Relaxed structures from a DFT study of an interstitial O at the 180° domain wall on (010) in polar orthorhombic (Pca21) Hf0.5Zr0.5O2

They can include metastable forms and reference structures, such as a clean host or a free molecule. Learned potentials proposed many of the starting structures, and made any amorphous part.

The defect with the wall at one place (Hf36O145Zr36, charge -2), relaxed in r2SCAN+rVV10:
217
Lattice="5.0629 5.2509 0 -5.0629 5.2509 0 -0.0001 0.0004 45.5355" pbc="T T T"
O -1.311 1.567 -0.003
O 1.203 3.774 0.005
O -1.309 4.111 0.015
O 3.754 4.111 0.015
O -3.856 6.318 0.024
O 1.207 6.318 0.024
O -1.311 6.818 -0.003
O 1.203 9.025 0.005
Hf 0.01 2.553 1.224
Zr -2.49 5.347 1.245
Zr 2.573 5.347 1.245
Hf 0.01 7.804 1.224
O 1.735 1.945 2.247
O 1.735 7.196 2.247
O -0.79 6.05 2.281
O 4.273 6.05 2.281
O -0.871 3.465 2.796
O -3.404 4.529 2.843
O 1.659 4.529 2.843
O -0.872 8.716 2.796
Zr -2.576 2.785 3.902
Zr 2.486 2.785 3.902
Hf -0.048 5.127 3.916
Hf -0.048 10.378 3.916
O -1.271 1.456 4.896
O -3.817 6.457 4.892
O 1.246 6.457 4.893
O -1.271 6.707 4.896
O 1.226 3.845 5.247
O -1.288 4.065 5.246
O 3.775 4.065 5.246
O 1.226 9.096 5.248
Hf -0.018 2.479 6.271
Zr -2.55 5.424 6.28
Zr 2.513 5.423 6.281
Hf -0.019 7.73 6.271
O 1.804 1.967 7.228
O 1.804 7.218 7.229
O -0.716 5.981 7.254
O 4.347 5.98 7.254
O -0.739 3.37 7.921
O -3.28 4.577 7.948
O 1.783 4.577 7.948
O -0.739 8.621 7.921
Zr -2.558 2.793 8.967
Zr 2.505 2.792 8.968
Hf -0.029 5.098 8.97
Hf -0.029 10.349 8.97
O -1.261 1.42 9.908
O -3.807 6.471 9.906
O 1.256 6.471 9.907
O -1.26 6.671 9.91
O 1.226 3.852 10.297
O -1.289 4.038 10.296
O 3.773 4.037 10.295
O 1.226 9.103 10.297
Hf -0.016 2.462 11.316
Zr -2.549 5.42 11.328
Zr 2.515 5.42 11.326
Hf -0.015 7.713 11.316
O 1.819 1.964 12.25
O 1.82 7.215 12.249
O -0.702 5.964 12.279
O 4.364 5.96 12.271
O -0.728 3.352 12.958
O -3.268 4.569 12.982
O 1.793 4.566 12.981
O -0.729 8.607 12.957
Zr -2.558 2.777 14.022
Zr 2.509 2.784 14.016
Hf -0.024 5.084 14.017
Hf -0.026 10.338 14.017
O -1.25 1.405 14.932
O -3.798 6.465 14.933
O 1.259 6.453 14.924
O -1.249 6.663 14.949
O 1.222 3.84 15.327
O -1.293 4.027 15.332
O 3.77 4.025 15.328
O 1.215 9.098 15.316
Hf -0.016 2.448 16.365
Zr -2.544 5.419 16.365
Zr 2.516 5.402 16.388
Hf -0.015 7.71 16.369
O 1.842 7.227 17.214
O 1.811 1.958 17.287
O 4.359 5.958 17.317
O -0.719 5.976 17.357
O -0.71 3.367 17.992
O -3.289 4.56 17.975
O 1.776 4.563 18.025
O -0.748 8.602 18
Zr -2.547 2.785 19.004
Zr 2.506 2.751 19.071
Hf -0.042 5.092 19.111
Hf -0.017 10.325 19.089
O 1.292 6.507 19.824
O -1.273 1.357 19.972
O -3.79 6.434 20.014
O -1.265 6.699 20.076
O 1.198 3.782 20.342
O 1.211 9.046 20.259
O -1.339 3.993 20.358
O 3.75 4.035 20.414
Hf -0.072 2.377 21.337
Zr 2.368 5.373 21.384
Hf 0.11 7.753 21.372
Zr -2.308 5.438 21.645
O 0.038 5.684 21.887
O 1.926 7.2 22.309
O 1.587 1.869 22.413
O 4.195 5.973 22.446
O -3.526 4.355 22.851
O -0.814 3.363 22.976
O 1.959 4.424 23.097
O -0.695 8.393 23.095
O -1.665 5.97 23.506
Hf 0.118 5.026 23.907
Hf 0.014 10.32 23.981
Zr -2.506 2.715 24.055
Zr -2.442 7.802 24.09
O 1.05 6.392 25.22
O 1.238 3.661 25.315
O -1.252 4.167 25.306
O 3.773 4.18 25.309
O -4.002 6.344 25.263
O 1.267 8.972 25.295
O 3.595 6.751 25.392
O -1.563 6.873 25.832
Hf -0.142 2.713 26.469
Zr -2.628 5.205 26.481
Zr 2.361 5.185 26.454
Hf -0.112 8.051 26.537
O -1.829 3.378 27.575
O -4.359 4.52 27.595
O 0.667 4.516 27.577
O 3.274 3.471 27.676
O 0.707 1.875 28.137
O 0.696 7.107 28.146
O 3.23 6.027 28.151
O -1.891 5.951 28.3
Hf -0.106 0.167 29.159
Hf -0.097 5.406 29.176
Zr -2.612 7.744 29.169
Zr 2.447 7.758 29.159
O 1.176 3.839 30.233
O -1.333 4.061 30.246
O 1.176 9.093 30.227
O 3.732 4.088 30.269
O 1.115 1.21 30.592
O -1.391 1.451 30.578
O 1.129 6.466 30.583
O -1.382 6.703 30.629
Hf -0.095 2.791 31.537
Zr -2.63 5.118 31.534
Zr 2.428 5.119 31.543
Hf -0.089 8.055 31.543
O -1.903 3.321 32.574
O 3.164 3.329 32.588
O 0.619 4.526 32.601
O 0.631 9.779 32.608
O 0.601 1.919 33.272
O -1.923 5.926 33.3
O 3.15 5.934 33.292
O 0.604 7.166 33.269
Hf -0.092 0.173 34.241
Hf -0.095 5.423 34.238
Zr -2.624 7.719 34.228
Zr 2.44 7.723 34.227
O 1.179 3.847 35.261
O -1.336 4.036 35.26
O 3.728 4.039 35.263
O 1.18 9.097 35.263
O 1.15 1.213 35.647
O -1.366 1.419 35.645
O 1.151 6.465 35.642
O -1.365 6.668 35.647
Hf -0.08 2.787 36.587
Zr -2.614 5.095 36.59
Zr 2.448 5.096 36.589
Hf -0.08 8.039 36.587
O -1.89 3.31 37.608
O 3.173 3.31 37.609
O 0.632 4.516 37.635
O 0.633 9.767 37.636
O 0.61 1.905 38.301
O -1.909 5.92 38.327
O 3.154 5.92 38.326
O 0.611 7.155 38.301
Hf -0.087 0.156 39.286
Hf -0.088 5.407 39.286
Zr -2.619 7.714 39.276
Zr 2.444 7.714 39.276
O 1.182 3.821 40.31
O -1.332 4.041 40.309
O 3.731 4.041 40.309
O 1.182 9.072 40.311
O -1.351 1.429 40.663
O -3.897 6.43 40.66
O 1.166 6.43 40.66
O -1.351 6.68 40.663
Hf -0.057 2.759 41.641
Hf -0.057 8.009 41.641
Zr -2.592 5.101 41.655
Zr 2.471 5.101 41.655
O -1.763 3.357 42.714
O -1.763 8.608 42.714
O 0.767 4.421 42.761
O 0.767 9.672 42.761
O 0.686 1.835 43.275
O -1.839 5.941 43.309
O 3.224 5.941 43.309
O 0.686 7.086 43.275
Zr 2.386 2.539 44.312
Hf -0.114 5.333 44.333
Hf 4.949 5.333 44.333
Zr 2.386 7.79 44.312

The defect with the wall at one place (Hf36O145Zr36, charge -2), relaxed in r2SCAN+rVV10:
217
Lattice="5.0629 5.2509 0 -5.0629 5.2509 0 -0.0001 0.0004 45.5355" pbc="T T T"
O 1.209 3.772 0.001
O -1.297 4.116 0.045
O 3.765 4.116 0.045
O -3.882 6.318 0.03
O 1.181 6.318 0.029
O 1.209 9.023 0.001
Hf -0.008 2.564 1.21
Zr -2.495 5.364 1.234
Zr 2.568 5.364 1.234
Hf -0.008 7.815 1.21
O 1.732 1.977 2.244
O 1.732 7.227 2.244
O -0.797 6.073 2.284
O 4.266 6.073 2.284
O -0.851 3.482 2.809
O -0.851 8.733 2.809
O -3.388 4.565 2.854
O 1.675 4.565 2.854
Zr -2.57 2.813 3.89
Zr 2.493 2.814 3.89
Hf -0.04 5.156 3.91
Hf -0.04 10.407 3.91
O -1.266 1.486 4.901
O -3.813 6.492 4.898
O 1.25 6.492 4.898
O -1.266 6.737 4.901
O 1.242 3.879 5.253
O -1.273 4.098 5.254
O 3.79 4.097 5.254
O 1.243 9.13 5.253
Hf -0.007 2.516 6.265
Zr -2.537 5.462 6.271
Zr 2.526 5.461 6.271
Hf -0.007 7.767 6.265
O 1.82 2.007 7.234
O 1.82 7.258 7.234
O -0.701 0.771 7.26
O -0.702 6.022 7.261
O -0.71 3.41 7.93
O -0.71 8.661 7.93
O -3.253 4.622 7.956
O 1.81 4.622 7.956
Zr -2.53 2.84 8.959
Zr 2.533 2.839 8.959
Hf 0 5.145 8.966
Hf 0 10.396 8.966
O -1.235 1.469 9.915
O -3.782 6.522 9.914
O 1.281 6.522 9.916
O -1.233 6.72 9.918
O 1.262 3.903 10.305
O -1.255 4.088 10.304
O 3.808 4.087 10.303
O 1.262 9.154 10.305
Hf 0.017 2.515 11.312
Zr -2.515 5.475 11.319
Zr 2.55 5.475 11.319
Hf 0.018 7.767 11.313
O -0.661 0.765 12.277
O 1.856 2.021 12.257
O -0.667 6.022 12.287
O 1.859 7.272 12.257
O -0.68 3.41 12.967
O -3.22 4.632 12.992
O 1.841 4.628 12.991
O -0.678 8.663 12.97
Zr -2.51 2.845 14.015
Zr 2.557 2.847 14.012
Hf 0.022 5.144 14.012
Hf 0.022 10.402 14.017
O -1.203 1.472 14.932
O -3.751 6.534 14.942
O 1.299 6.525 14.929
O -1.204 6.722 14.961
O 1.276 3.91 15.335
O -1.24 4.094 15.343
O 3.825 4.085 15.34
O 1.272 9.172 15.329
Hf 0.035 2.522 16.365
Zr -2.492 5.494 16.365
Zr 2.57 5.48 16.372
Hf 0.047 7.77 16.358
O 1.925 7.316 17.205
O -0.633 0.768 17.301
O 1.875 2.035 17.29
O -0.662 6.049 17.375
O -0.644 3.441 18.009
O -3.231 4.647 18.007
O 1.872 4.643 18.031
O -0.657 8.658 18.016
Zr -2.495 2.895 19.003
Zr 2.59 2.825 19.066
Hf 0.042 5.171 19.125
Hf 0.007 10.391 19.068
O 1.338 6.649 19.771
O -1.222 1.434 19.931
O -3.756 6.521 19.986
O -1.205 6.737 20.141
O -3.79 3.938 20.346
O 1.275 3.855 20.312
O -1.274 4.103 20.392
O 3.82 4.078 20.405
Hf -0.043 2.498 21.311
Zr 2.502 5.482 21.379
Hf 0.195 7.77 21.39
Zr -2.525 5.532 21.504
O 0.445 5.733 21.872
O 2.159 7.414 22.205
O 1.678 2.051 22.337
O -0.677 0.772 22.354
O -0.644 3.408 23.022
O -3.418 4.521 22.97
O -0.515 8.484 23.145
O 2.237 4.571 23.17
O -1.469 6.11 23.236
Hf 0.226 5.088 23.817
Zr -2.424 2.884 24.024
Zr -2.328 7.877 24.017
Hf -0.013 10.392 24.02
O -3.84 6.419 25.112
O 1.179 6.511 25.068
O -1.312 1.563 25.243
O 1.313 3.77 25.256
O 1.346 9.086 25.331
O -1.169 4.261 25.353
O 3.899 4.238 25.486
O -1.463 6.97 25.738
Hf 0.079 2.638 26.391
Zr 2.397 5.347 26.379
Zr -2.57 5.338 26.459
Hf 0.088 7.965 26.498
O 1.118 1.454 27.747
O 1.38 4.074 27.732
O 1.135 6.676 27.73
O -3.704 4.098 27.803
O -1.11 3.366 27.88
O 3.582 6.015 27.941
O -1.038 8.594 28.061
O -1.528 5.966 28.156
Hf 0.041 5.026 28.982
Zr -2.552 7.674 29.047
Zr 2.509 7.722 29.024
Hf -0.012 10.323 28.992
O 1.22 3.592 30.258
O -1.289 4.118 30.301
O 1.229 8.846 30.277
O 3.771 4.166 30.364
O -4.068 6.243 30.398
O 0.993 6.245 30.369
O 3.505 6.757 30.554
O -1.588 6.773 30.661
Hf -0.145 2.673 31.508
Zr -2.671 5.086 31.514
Zr 2.369 5.103 31.526
Hf -0.151 7.952 31.521
O -1.84 3.315 32.615
O 0.652 4.41 32.603
O 0.677 9.662 32.624
O -1.839 8.59 32.654
O 0.671 1.792 33.175
O 3.198 5.921 33.233
O 0.678 7.032 33.161
O -1.883 5.898 33.26
Hf -0.109 5.34 34.193
Hf 4.957 5.342 34.196
Zr -2.635 7.671 34.197
Zr 2.427 7.681 34.189
O 1.164 3.771 35.256
O -1.348 4.002 35.269
O 3.716 4.01 35.279
O 1.165 9.021 35.26
O -3.949 6.39 35.614
O 1.117 6.393 35.604
O -1.391 6.633 35.627
O 3.667 6.638 35.616
Hf -0.102 2.729 36.566
Zr -2.635 5.053 36.572
Zr 2.425 5.056 36.571
Hf -0.101 7.983 36.569
O -1.889 3.273 37.612
O 0.63 4.459 37.634
O -1.891 8.525 37.614
O 0.634 9.708 37.639
O 0.609 1.854 38.285
O -1.914 5.88 38.313
O 3.151 5.882 38.31
O 0.611 7.103 38.283
Hf -0.101 0.113 39.265
Hf -0.101 5.362 39.264
Zr -2.635 7.674 39.258
Zr 2.429 7.675 39.258
O 1.175 3.78 40.312
O -1.341 4.009 40.311
O 3.722 4.009 40.312
O 1.175 9.03 40.313
O -3.918 6.385 40.654
O 1.145 6.386 40.652
O -1.37 6.65 40.656
O 3.692 6.651 40.656
Hf -0.069 2.724 41.624
Zr -2.602 5.071 41.646
Zr 2.46 5.071 41.645
Hf -0.07 7.974 41.624
O -1.753 3.337 42.723
O -1.753 8.588 42.723
O 0.775 4.374 42.774
O 0.776 9.625 42.775
O 0.682 1.795 43.261
O -1.848 5.915 43.306
O 3.216 5.915 43.306
O 0.683 7.046 43.26
Zr 2.359 2.526 44.291
Hf -0.122 5.316 44.322
Hf 4.941 5.316 44.322
Zr 2.359 7.777 44.291
O -1.331 1.572 45.522
O -1.331 6.823 45.522
